Relaxed structures: Cr2Pd2C

The outermost plane of Cr on both faces of a (10-11) film of Cr2Pd2C was replaced by Ti, Mn or Fe. The film has 15 atoms in its cell. They relaxed, at the in-plane lattice that an earlier step gave it.

A (10-11) film of Cr2Pd2C, about 7 Å thick (on the ordered crystal's own axes), spin-polarized, relaxed in PBEsol (doubtful):
15
Lattice="2.7753 0 0 -1.3877 8.6568 0 0 0 19.5812" pbc="T T F"
Cr 1.388 7.336 6.736
Pd 0 5.215 7.171
C 0 8.586 7.243
Pd 1.388 2.87 7.731
Cr 0 0.755 8.259
Cr 0 7.235 8.84
Pd 1.388 5.055 9.523
C 1.388 8.212 9.791
Pd 0 2.712 10.058
Cr 1.388 0.532 10.741
Cr 1.388 7.012 11.322
Pd 0 4.897 11.85
C 0 7.837 12.338
Pd 1.388 2.552 12.41
Cr 0 0.431 12.845

A (10-11) film of Cr2Pd2C, about 7 Å thick (on the ordered crystal's own axes), spin-polarized, relaxed in r2SCAN (doubtful):
15
Lattice="2.7753 0 0 -1.3877 8.6568 0 0 0 19.5812" pbc="T T F"
Cr 1.388 7.379 6.321
Pd 0 5.277 7.101
C 0 8.494 7.189
Pd 1.388 2.952 7.697
Cr 0 0.793 8.14
Cr 0 7.243 8.841
Pd 1.388 5.095 9.508
C 1.388 8.212 9.791
Pd 0 2.671 10.073
Cr 1.388 0.524 10.74
Cr 1.388 6.974 11.441
Pd 0 4.815 11.884
C 0 7.93 12.392
Pd 1.388 2.49 12.48
Cr 0 0.388 13.26

A (10-11) film of Cr2Pd2C, about 7 Å thick (on the ordered crystal's own axes), with Ti for the outermost Cr, relaxed in PBEsol:
15
Lattice="2.7753 0 0 -1.3877 8.6568 0 0 0 19.1092" pbc="T T F"
Ti 1.388 7.3 6.335
Pd 0 5.2 6.931
C 0 8.62 7.009
Pd 1.388 2.865 7.5
Cr 0 0.752 8.04
Cr 0 7.261 8.589
Pd 1.388 5.063 9.276
C 1.388 8.212 9.555
Pd 0 2.704 9.833
Cr 1.388 0.506 10.52
Cr 1.388 7.014 11.069
Pd 0 4.902 11.61
C 0 7.804 12.1
Pd 1.388 2.567 12.179
Ti 0 0.467 12.774

A (10-11) film of Cr2Pd2C, about 7 Å thick (on the ordered crystal's own axes), with Ti for the outermost Cr, relaxed in r2SCAN:
15
Lattice="2.7753 0 0 -1.3877 8.6568 0 0 0 19.1092" pbc="T T F"
Ti 1.388 7.316 6.306
Pd 0 5.205 6.875
C 0 8.643 6.978
Pd 1.388 2.863 7.481
Cr 0 0.751 8.024
Cr 0 7.27 8.563
Pd 1.388 5.07 9.261
C 1.388 8.212 9.555
Pd 0 2.697 9.849
Cr 1.388 0.497 10.547
Cr 1.388 7.016 11.085
Pd 0 4.904 11.628
C 0 7.781 12.131
Pd 1.388 2.562 12.234
Ti 0 0.451 12.803

A (10-11) film of Cr2Pd2C, about 7 Å thick (on the ordered crystal's own axes), with Mn for the outermost Cr, spin-polarized, relaxed in PBEsol (doubtful):
15
Lattice="2.7753 0 0 -1.3877 8.6568 0 0 0 19.1092" pbc="T T F"
Mn 1.388 7.355 6.463
Pd 0 5.23 6.942
C 0 8.564 7.045
Pd 1.388 2.892 7.492
Cr 0 0.76 8.031
Cr 0 7.234 8.623
Pd 1.388 5.059 9.289
C 1.388 8.212 9.555
Pd 0 2.708 9.82
Cr 1.388 0.533 10.486
Cr 1.388 7.007 11.078
Pd 0 4.875 11.617
C 0 7.86 12.064
Pd 1.388 2.537 12.167
Mn 0 0.412 12.647

A (10-11) film of Cr2Pd2C, about 7 Å thick (on the ordered crystal's own axes), with Mn for the outermost Cr, spin-polarized, relaxed in r2SCAN (doubtful):
15
Lattice="2.7753 0 0 -1.3877 8.6568 0 0 0 19.1092" pbc="T T F"
Mn 1.388 7.357 6.106
Pd 0 5.285 6.865
C 0 8.5 6.948
Pd 1.388 2.943 7.475
Cr 0 0.771 7.894
Cr 0 7.238 8.612
Pd 1.388 5.093 9.266
C 1.388 8.212 9.555
Pd 0 2.674 9.843
Cr 1.388 0.529 10.497
Cr 1.388 6.996 11.215
Pd 0 4.824 11.634
Pd 1.388 2.481 12.244
C 0 7.924 12.161
Mn 0 0.41 13.004

A (10-11) film of Cr2Pd2C, about 7 Å thick (on the ordered crystal's own axes), with Fe for the outermost Cr, spin-polarized, relaxed in PBEsol:
15
Lattice="2.7753 0 0 -1.3877 8.6568 0 0 0 19.1092" pbc="T T F"
Fe 1.388 7.355 6.547
Pd 0 5.23 6.95
C 0 8.529 7.072
Pd 1.388 2.894 7.488
Cr 0 0.762 8.033
Cr 0 7.226 8.638
Pd 1.388 5.059 9.299
C 1.388 8.212 9.555
Pd 0 2.708 9.811
Cr 1.388 0.541 10.472
Cr 1.388 7.004 11.077
Pd 0 4.873 11.621
C 0 7.895 12.037
Pd 1.388 2.537 12.159
Fe 0 0.412 12.563

A (10-11) film of Cr2Pd2C, about 7 Å thick (on the ordered crystal's own axes), with Fe for the outermost Cr, spin-polarized, relaxed in r2SCAN (doubtful):
15
Lattice="2.7753 0 0 -1.3877 8.6568 0 0 0 19.1092" pbc="T T F"
Fe 1.388 7.35 6.295
Pd 0 5.272 6.851
C 0 8.493 6.939
Pd 1.388 2.956 7.463
Cr 0 0.792 7.875
Cr 0 7.225 8.591
Pd 1.388 5.09 9.275
C 1.388 8.212 9.555
Pd 0 2.677 9.834
Cr 1.388 0.542 10.518
Cr 1.388 6.975 11.234
Pd 0 4.811 11.646
C 0 7.93 12.17
Pd 1.388 2.495 12.258
Fe 0 0.417 12.814
